Relaxed crystal structures

PbReO4Cl (Pmn21), relaxed in PBE:
{"group": "Pmn2_1", "cell": {"a": 5.9, "b": 9.462, "c": 4.987}, "sites": [["Pb", "2a", 0, 0.1699, 0], ["Re", "2a", 0, 0.6226, -0.0761], ["O", "2a", 0, 0.4463, 0.8257], ["O", "2a", 0, 0.6296, 0.2687], ["O", "4b", 0.2562, 0.2912, 0.3079], ["Cl", "2a", 0, 0.9748, 0.417]]}

CrO2Cl2 (P21), relaxed in PBE:
{"group": "P2_1", "cell": {"a": 7.599, "b": 5.47, "c": 7.397, "beta": 103.77}, "sites": [["Cr", "2a", 0.2763, 0.25, 0.1759], ["O", "2a", 0.2754, 0.5374, 0.1705], ["O", "2a", 0.1959, 0.1493, 0.9741], ["Cl", "2a", 0.1144, 0.1295, 0.3556], ["Cl", "2a", 0.5474, 0.1271, 0.2707]]}

Ba2Pt3O4Cl2 (I4/mmm), relaxed in PBE:
{"group": "I4/mmm", "cell": {"a": 5.828, "c": 14.502}, "sites": [["Ba", "4e", 0, 0, 0.3556], ["Pt", "4c", 0, 0.5, 0], ["Pt", "2a", 0, 0, 0], ["O", "8h", 0.2472, 0.2472, 0], ["Cl", "4d", 0, 0.5, 0.25]]}
